Relaxed structures: amorphous Si15As7Se78

A learned potential made each cell by melting and quenching, and DFT then relaxed it at 0 K.

A cell of the glass, with its volume free (As6Se76Si15), relaxed in r2SCAN+rVV10:
97
Lattice="14.4933 0 0 0 14.4933 0 0 0 14.4933" pbc="T T T"
Se 13.269 10.021 0.065
Se 5.789 4.592 0.173
Se 2.998 7.056 0.256
Se 4.287 1.169 0.488
Se 14.094 7.853 0.526
Si 12.614 2.193 0.571
Se 7.904 14.279 1.029
Se 13.817 4.129 1.084
Se 0.864 12.338 1.565
Se 11.154 12.693 1.636
Se 2.246 10.507 1.704
Se 10.156 4.891 1.991
Se 11.49 1.409 2.374
Si 9.095 13.072 2.551
Se 2.351 13.927 2.636
Se 0.958 1.259 3.052
Se 3.611 4.973 3.067
Se 11.181 9.017 3.118
Se 8.063 11.121 3.138
Si 11.429 3.506 3.289
Se 6.934 3.558 3.437
Se 13.642 4.096 3.451
Se 6.472 7.141 3.499
Se 12.302 7.025 3.7
Se 1.136 9.595 3.661
Si 8.848 4.713 3.866
As 5.49 5.199 4.546
Se 8.945 14.24 4.532
Se 2.162 6.019 4.591
Se 4.84 10.745 4.698
Se 5.267 13.08 4.675
Se 2.702 8.325 4.801
Se 8.353 6.716 4.858
Se 12.502 11.523 4.91
Si 7.474 12.52 4.863
Se 10.266 3.528 5.234
As 10.672 9.928 5.318
Si 0.635 1.205 5.351
Se 13.576 7.78 5.499
Se 12.853 1.079 5.621
Se 4.986 1.856 6.177
Se 1.922 14.074 6.324
Se 1.431 3.067 6.421
Se 11.669 8.354 6.799
Si 5.718 10.46 6.806
Se 7.681 11.665 6.972
Se 13.342 11.871 7.019
Si 2.919 1.487 7.094
Se 6.198 8.264 7.267
Se 12.475 2.276 7.619
Se 8.256 1.832 8.086
Se 9.4 5.344 8.121
Se 2.861 6.385 8.104
Se 11.7 13.222 8.089
Si 5.998 2.089 8.219
Se 4.247 10.909 8.493
Se 0.72 6.008 8.923
As 13.144 0.418 9.028
Se 5.793 4.209 9.033
Si 8.046 3.848 9.183
Si 5.164 8.929 9.194
Se 3.005 1.617 9.38
Se 5.096 0.536 9.629
Se 9.552 6.933 9.929
As 11.981 10.845 9.949
Se 3.891 7.268 10.056
Se 12.175 4.291 10.317
Se 8.543 12.853 10.287
Se 11.484 0.615 10.769
Se 1.32 4.721 10.837
Se 9.693 10.883 10.842
Se 6.7 9.16 10.87
Se 12.512 8.681 11.068
Si 10.268 5.221 11.247
Se 8.553 3.713 11.405
Se 13.411 12.087 11.517
Si 12.304 2.493 11.726
Se 4.944 11.872 12.058
Se 1.548 9.443 12.16
Se 8.721 14.272 12.167
Si 13.823 10.021 12.331
Se 14.491 2.182 12.409
Se 0.06 5.879 12.46
As 5.069 9.524 12.604
Se 9.87 8.205 12.901
Se 2.965 0.302 13.22
Se 4.594 6.071 13.253
Se 10.795 6.081 13.299
Se 2.98 12.494 13.305
Si 1.242 7.578 13.423
Se 10.977 2.796 13.565
Se 5.854 2.456 13.746
As 8.024 12.639 13.791
Se 13.853 0.571 14.075
Se 7.833 7.5 14.054
Se 6.68 9.449 14.479
Se 10.084 11.42 14.468

A cell of the glass, with its volume free (As8Se79Si15), relaxed in r2SCAN+rVV10:
102
Lattice="14.6234 0 0 0 14.6234 0 0 0 14.6234" pbc="T T T"
Se 4.014 13.769 0.007
Se 7.68 0.445 0.079
Si 7.896 12.789 0.085
Se 7.657 3.765 0.208
Se 11.937 6.253 0.347
As 2.705 1.144 0.451
Si 0.911 11.115 0.536
Se 13.531 9.957 0.741
Se 6.001 8.807 0.873
Se 0.516 13.29 0.885
As 9.326 10.373 1.306
Se 14.388 2.941 1.447
Se 0.676 6.576 1.352
As 6.132 6.521 1.622
Se 11.367 1.408 1.765
Si 0.271 8.694 2.061
Se 7.594 11.847 2.137
Se 2.122 10.032 2.179
Se 8.463 6.294 2.271
Se 1.797 3.551 2.554
Se 9.765 2.737 2.77
Se 2.856 1.462 2.883
Si 13.218 1.895 3.086
Se 3.741 13.059 3.145
Se 11.681 11.9 3.418
Se 8.451 8.329 3.519
Se 5.751 14.231 3.67
As 0.007 6.044 3.802
Se 10.871 8.295 3.764
Se 14.195 0.048 3.973
Se 12.366 5.192 3.958
Se 14.065 8.339 4.168
Se 8.53 1.329 4.322
Se 6.987 3.104 4.53
Se 4.255 6.526 4.708
Se 10.68 13.594 4.653
Se 12.903 3.16 4.969
Se 11.139 10.18 5.033
Se 2.679 13.082 5.267
Se 6.34 13.198 5.701
As 12.6 0.011 5.798
Se 2.976 4.843 5.783
Se 3.833 10.104 5.821
Se 9.46 5.265 5.866
Se 0.928 5.717 6.224
Se 4.404 1.686 6.439
Se 4.806 8.105 6.414
Si 7.804 3.864 6.547
Si 4.348 14.071 6.511
Se 1.625 10.142 6.836
Se 13.839 12.892 6.856
Se 12.513 6.368 7.184
Se 1.046 1.545 7.376
Se 9.46 8.485 7.366
Se 6.078 4.998 7.544
Se 8.352 2.049 7.816
As 10.226 6.24 7.933
Se 10.023 11.924 8.053
As 3.13 1.407 8.592
Se 3.601 13.632 8.606
Se 1.896 8.823 8.686
Se 12.871 9.725 8.753
Si 10.585 9.834 8.819
Se 13.458 13.492 9.11
Se 13.153 7.41 9.181
Si 14.523 0.955 9.253
Se 12.937 2.625 9.322
Se 6.57 11.842 9.62
Si 6.798 4.686 9.693
Se 8.641 3.344 9.797
Se 2.116 5.804 10.045
Si 8.846 11.823 9.992
Se 3.264 10.138 10.135
Se 11.291 1.469 10.533
Se 7.555 6.611 10.639
Se 5.399 7.624 10.761
Se 1.361 1.078 10.943
Se 9.705 9.919 10.936
Se 5.142 3.867 11.03
Si 4.028 5.832 11.316
Se 9.01 13.698 11.276
Se 1.956 11.584 11.437
Si 6.781 13.201 11.447
Se 5.536 0.465 11.48
Se 11.122 6.328 11.582
Si 1.159 5.986 12.119
Se 14.494 7.841 12.492
Se 13.068 13.641 12.465
Se 14.267 4.348 12.562
Se 11.971 1.105 12.726
Si 12.956 6.193 12.934
Se 0.636 14.119 13.066
Se 9.46 3.801 13.314
Se 6.296 11.908 13.284
Se 3.059 5.978 13.388
Se 2.371 10.48 13.53
As 9.878 6.155 13.668
Si 5.556 0.607 13.789
Se 6.425 5.631 14.047
Se 9.99 12.071 14.242
Se 4.549 2.564 14.342
Se 7.986 9.055 14.317

A cell of the glass, with its volume free (As6Se77Si15), relaxed in r2SCAN+rVV10:
98
Lattice="14.5302 0 0 0 14.5302 0 0 0 14.5302" pbc="T T T"
Se 3.855 4.608 0.031
Se 10.337 12.138 0.016
Se 14.456 13.451 0.049
Se 0.929 2.295 0.114
Si 4.23 12.495 0.063
Se 11.565 8.842 0.293
Si 1.786 0.196 0.383
Se 6.474 12.748 0.413
Se 6.628 1.789 0.586
Se 11.665 1.514 0.729
Se 1.518 7.43 0.926
Se 5.075 7.408 1.745
Se 2.952 12.14 1.92
Se 11.614 12.152 2.015
Si 4.503 5.229 2.114
Si 12.058 9.927 2.236
Se 8.28 1.73 2.254
Se 13.491 4.38 2.403
Se 2.709 14.439 2.454
Si 12.497 2.343 2.681
Se 9.044 14.082 2.664
Se 6.2 4.037 3.012
Se 6.378 10.399 3.33
Se 14.048 10.26 3.364
Se 2.793 5.298 3.642
Se 2.201 2.967 3.68
Se 11.065 8.463 3.707
Se 13.752 0.817 3.863
Se 5.915 12.596 4.047
Se 10.8 2.646 4.216
Se 3.115 9.129 4.166
As 12.691 5.211 4.567
Se 8.456 6.136 4.686
Se 7.986 13.489 4.673
As 6.091 5.697 4.77
Si 13.08 8.727 4.767
Se 14.408 6.882 4.913
Se 5.387 9.048 4.95
Se 5.089 1.036 5.266
Si 12.587 1.937 5.493
Se 2.88 2.054 5.669
Se 1.974 9.846 6.032
Se 13.715 3.778 6.233
Se 8.226 7.848 6.261
Se 2.778 12.13 6.287
Se 5.992 4.116 6.588
Se 12.474 11.607 6.813
Se 12.855 9.223 6.968
Se 5.518 14.448 7.222
Se 12.107 0.68 7.324
Se 9.972 3.92 7.278
Se 2.561 5.431 7.675
Se 4.076 7.226 7.673
Se 9.971 1.699 7.871
Si 5.782 5.758 8.136
Se 7.811 6.854 8.395
Se 1.984 12.599 8.397
Se 9.186 12.312 8.498
Se 6.443 1.666 8.645
Se 5.136 10.732 8.563
Se 8.607 9.989 8.721
Se 12.993 12.268 8.908
Se 0.653 1.663 9.117
As 10.612 5.319 9.152
Se 2.918 2.22 9.322
Se 1.665 9.677 9.685
Se 12.679 4.278 9.852
As 2.906 4.596 9.948
Se 10.792 12.803 10.026
Si 6.754 10.214 10.093
As 3.355 11.372 10.06
Se 5.324 4.797 10.169
Se 8.979 4.299 10.612
Se 5.81 0.832 10.736
Se 2.357 7.711 10.825
Se 0.054 0.24 10.89
Se 13.081 7.85 11.01
Se 6.003 8.353 11.227
Se 9.691 7.921 11.564
Se 7.252 11.865 11.568
Si 12.896 5.641 11.67
Se 7.865 0.553 11.86
Se 12.806 1.29 12.06
Si 0.509 7.56 12.155
Si 9.492 5.757 12.282
Si 7.728 7.977 12.698
Se 0.354 5.347 12.753
Se 7.847 2.448 13.212
Se 11.707 10.682 13.345
Se 11.411 5.18 13.364
Se 3.438 14.276 13.386
Se 4.179 10.5 13.465
Si 6.419 10.997 13.508
Se 7.676 5.901 13.66
Se 0.721 9.02 13.922
Si 13.62 1.008 14.169
As 3.643 7.047 14.356
Se 7.727 9.409 14.446

A cell of the glass, with its volume free (As8Se79Si15), relaxed in r2SCAN+rVV10:
102
Lattice="14.6017 0 0 0 14.6017 0 0 0 14.6017" pbc="T T T"
As 12.827 1.855 0.107
Se 12.627 12.809 0.232
Se 12.048 4.166 0.321
Se 9.665 10.831 0.427
Se 7.922 4.771 0.628
Se 14.074 5.243 0.807
Se 2.908 14.155 0.822
Se 13.08 9.068 0.917
Se 9.032 0.038 1.218
Se 2.737 9.469 1.407
Si 11.04 9.663 1.814
Se 4.305 3.905 1.936
Se 9.076 3.544 2.246
Se 10.064 7.633 2.286
Se 4.543 13.413 2.5
Se 1.163 2.18 2.551
As 7.812 1.526 2.702
Si 0.091 4.204 2.77
Se 4.596 9.232 2.941
Se 5.851 5.361 2.988
Se 8.02 8.584 3.07
Se 12.992 14.374 3.363
As 13.84 10.905 3.574
Se 11.368 11.026 3.606
Se 1.469 5.737 3.736
Se 14.371 8.534 3.987
Si 14.139 1.63 4.052
Se 12.926 3.574 4.053
Se 9.578 1.082 4.303
Se 3.242 14.102 4.337
Se 3.594 10.493 4.623
Se 5.202 2.792 4.713
Se 4.687 6.362 4.743
Se 7.949 8.472 5.397
Si 13.472 13.772 5.516
Se 4.772 0.686 5.674
Se 11.601 7.314 5.715
Se 8.178 12.342 5.669
Se 1.756 4.536 5.754
Se 14.419 11.704 5.777
Se 8.348 4.525 5.901
Se 0.237 0.919 6.12
Si 9.173 2.405 6.11
As 4.15 4.458 6.173
Se 13.909 7.938 6.163
Se 2.849 8.958 6.232
As 9.375 10.251 6.213
Se 11.395 13.697 6.458
Se 6.204 12.111 6.878
Se 11.211 2.854 7.053
Se 7.904 1.116 7.524
Si 9.921 4.669 7.562
Se 4.827 8.792 7.588
Se 10.781 6.768 7.848
Se 8.504 9.773 8.398
Se 11.892 12.715 8.566
As 7.572 12.006 8.827
Se 1.901 2.944 8.995
Si 7.71 2.531 9.308
Se 5.497 3.032 9.341
Se 2.194 6.98 9.307
Se 13.507 8.96 9.257
Se 9.016 4.395 9.647
Si 3.749 8.637 9.57
Se 1.361 0.746 9.667
Se 3.383 14.181 9.935
Se 13.138 2.425 10.038
Se 10.751 14.224 9.967
Si 0.889 8.537 10.328
Se 2.369 10.295 10.344
Se 5.676 11.642 10.358
Se 5.377 7.929 11.04
Se 8.02 1.125 11.107
Se 1.854 3.937 11.098
Si 12.457 0.574 11.212
Se 11.032 7.009 11.358
Si 12.713 8.559 11.368
Se 13.984 13.467 11.369
Se 5.68 4.082 11.451
Se 8.655 9.847 11.571
Si 6.368 9.923 11.667
As 14.103 3.774 11.798
Se 4.309 0.366 11.916
Se 11.9 10.517 12.167
Se 0.043 7.845 12.36
Si 7.149 2.644 12.551
Se 11.219 1.106 13.042
Se 8.873 3.979 13.235
Se 0.221 2.158 13.428
Se 3.593 13.198 13.432
Se 0.794 11.124 13.516
Se 10.42 7.235 13.644
Si 8.994 9.062 13.69
As 0.106 13.446 13.695
Se 5.905 10.414 13.873
Si 13.207 10.794 14.019
Se 3.408 8.308 14.129
Se 2.342 6.176 14.189
Se 6.114 1.596 14.343
Se 4.114 4.66 14.34
Se 6.943 8.339 14.447
Se 7.206 14.109 14.431

A cell of the glass, with its volume free (As6Se77Si15), relaxed in r2SCAN+rVV10:
98
Lattice="14.4559 0 0 0 14.4559 0 0 0 14.4559" pbc="T T T"
Se 3.028 9.154 0.125
Se 3.935 5.609 0.208
As 12.041 3.271 0.55
Si 2.271 1.506 0.655
Se 0.97 3.359 0.728
Se 9.646 3 1.05
Se 5.925 11.236 1.092
Se 8.016 14.428 1.073
Si 10.166 13.679 1.362
Se 4.375 1.97 1.488
Se 9.753 11.46 1.75
Se 1.179 0.063 2.034
Si 4.242 4.204 1.951
Si 7.668 12.367 2.005
Se 12.436 4.974 2.222
Se 1.881 8.622 2.161
As 14.358 2.094 2.544
Se 11.296 0.124 3.133
Si 10.223 2.164 3.066
Se 13.244 9.237 3.126
Se 6.071 4.531 3.291
Se 9.868 7.625 3.341
Si 5.361 11.113 3.311
Se 2.638 4.959 3.423
Se 3.225 11.806 3.772
Si 3.032 9.527 3.88
Se 5.229 8.93 4.003
Se 11.646 3.692 4.077
Se 13.538 11.269 4.235
Se 6.939 12.502 4.182
Se 8.335 1.976 4.307
Se 11.988 7.749 4.408
Se 0.874 2.881 4.621
Si 4.357 4.369 4.825
Se 8.356 7.681 5.094
Se 13.887 1.206 5.528
Se 1.638 8.632 5.459
Se 4.06 2.275 5.736
Se 8.312 5.405 5.706
Se 10.329 11.073 5.732
Se 0.986 13.941 5.863
As 0.712 10.812 6.044
Se 9.665 1.898 6.277
Se 4.403 5.896 6.496
Se 8.283 10.841 6.786
Se 6.1 2.687 6.869
Se 11.239 12.858 7.048
Se 12.603 3.857 7.329
Se 5.129 12.596 7.343
Se 9.366 14.259 7.253
Se 11.472 5.916 7.626
Se 13.514 10.281 7.708
Se 3.897 10.586 7.731
Se 9.205 5.394 7.87
Se 1.76 14.239 8.063
Se 5.405 4.48 8.212
Se 6.736 8.041 8.208
As 1.379 4.309 8.275
Se 1.028 6.703 8.5
Se 8.662 9.283 8.577
Se 13.818 3.438 9.276
Se 5.044 9.318 9.274
Se 14.358 13.585 9.32
Se 6.154 13.144 9.36
Se 0.152 11.253 9.568
Se 2.809 4.039 10.185
Se 8.341 1.77 10.305
As 9.541 11.934 10.354
Se 11.124 13.778 10.439
Se 6.924 3.562 10.673
Si 0.698 6.799 10.745
Se 4.586 14.061 10.822
Se 9.369 6.946 11.018
Se 12.893 7.177 10.952
Se 1.816 8.729 11.314
Se 11.167 10.408 11.33
Se 5.523 6.611 11.584
Se 1.351 4.893 11.859
Se 4.249 12.133 12.218
Si 9.922 8.782 12.297
Se 8.354 12.765 12.331
Se 9.514 1.968 12.371
Si 7.575 7.147 12.428
Si 10.088 14.226 12.401
Se 5.511 2.956 12.541
Se 0.476 12.224 12.628
Se 2.381 0.673 12.984
Se 12.009 4.55 12.963
Se 7.827 9.349 13.016
Si 12.625 6.743 13.171
Si 5.688 5.099 13.316
Si 1.054 8.866 13.463
As 2.538 12.84 13.77
Se 14.005 10.511 13.943
Se 11.608 14.02 14.086
Se 7.72 5.68 14.174
Se 11.104 8.118 14.175
Se 0.155 6.891 14.309

A cell of the glass, with its volume free (As8Se79Si15), relaxed in r2SCAN+rVV10:
102
Lattice="14.7261 0 0 0 14.7261 0 0 0 14.7261" pbc="T T T"
Se 12.113 0.472 0.002
Si 6.343 8.79 0.249
Se 11.365 10.76 0.169
Se 1.573 12.668 0.186
Si 5.679 1.847 0.4
Se 11.126 4.653 0.384
Se 3.813 0.542 0.527
Se 0.983 4.887 0.579
Se 10.087 14.292 0.663
Se 4.851 3.833 1.145
Si 9.769 9.694 1.355
Se 0.466 1.27 1.571
Se 6.933 4.83 1.628
As 11.051 12.462 1.931
Se 7.047 0.962 1.983
Se 12.925 1.541 1.995
Se 13.861 5.428 2.013
Se 0.926 13.746 2.146
Se 2.052 8.715 2.177
Si 5.011 14.695 2.403
Se 5.981 9.138 2.473
Se 5.329 12.458 2.478
Se 8.937 11.429 2.581
Se 10.98 8.252 2.726
Se 14.544 8.59 2.773
As 4.939 7.051 3.048
Se 13.998 10.852 3.185
Se 9.42 6.675 3.42
Se 14.271 4.182 3.874
Se 3.905 0.819 4.218
Se 3.165 8.234 4.24
As 1.466 5.913 4.44
Se 3.341 4.4 4.599
Se 2.476 11.707 4.603
Si 4.679 12.226 4.658
Se 10.722 14.384 4.665
Se 8.098 7.939 5.009
Se 6.261 6.562 5.092
Se 6.782 2.771 5.207
Si 13.852 11.036 5.482
Se 14.155 13.339 5.727
Se 8.609 13.959 5.698
Se 5.091 14.189 5.763
Se 8.587 3.984 5.854
Se 5.65 10.716 5.953
Se 11.598 10.912 5.995
Si 11.949 13.149 6.162
As 3.064 10.47 6.579
Se 0.321 9.67 6.733
Se 1.216 5.981 6.827
Se 2.857 4.212 6.99
Se 13.898 2.74 7.074
Se 9.868 2.388 7.155
Se 5.456 2.551 7.286
Se 12.713 4.687 7.594
Si 9.237 13.333 7.845
Se 8.88 11.087 8.143
Se 3.124 12.389 8.066
Se 11.392 13.965 8.228
Se 5.913 4.41 8.59
Se 10.794 3.793 8.718
Se 8.862 6.836 8.759
Se 1.069 0.426 8.912
Se 7.128 8.355 9.153
As 14.493 2.395 9.348
Se 13.021 9.807 9.476
Se 7.906 14.146 9.516
As 1.507 11.572 9.6
Se 1.59 4.068 9.663
Se 13.91 7.671 10
Si 7.759 11.887 9.957
Se 10.626 7.453 10.143
Se 4.374 1.282 10.237
Se 2.553 9.461 10.176
Se 5.576 11.254 10.248
Se 7.371 3.592 10.27
Si 2.812 2.725 11.067
Si 0.915 14.567 11.139
Si 5.698 2.647 11.523
Se 6.473 7.837 11.515
As 0.704 8.757 11.541
Se 12.098 10.522 11.543
Se 2.446 12.932 11.464
Se 13.526 13.963 11.711
Se 10.07 5.914 11.918
Se 8.648 11.053 11.888
Si 6.556 10.131 11.981
As 14.191 11.641 12.059
Se 13.6 4.505 12.174
Se 4.138 4.141 12.265
Se 1.347 1.663 12.469
Se 1.911 6.908 12.513
Se 6.844 1.52 13.167
Si 11.924 5.658 13.216
Si 0.089 5.955 13.469
Se 5.529 10.671 13.944
Se 5.35 7.074 13.976
Se 13.15 7.438 14.024
Se 9.364 3.4 14.118
Se 7.719 5.131 14.168
Se 14.393 11.334 14.461
Se 8.586 8.456 14.6
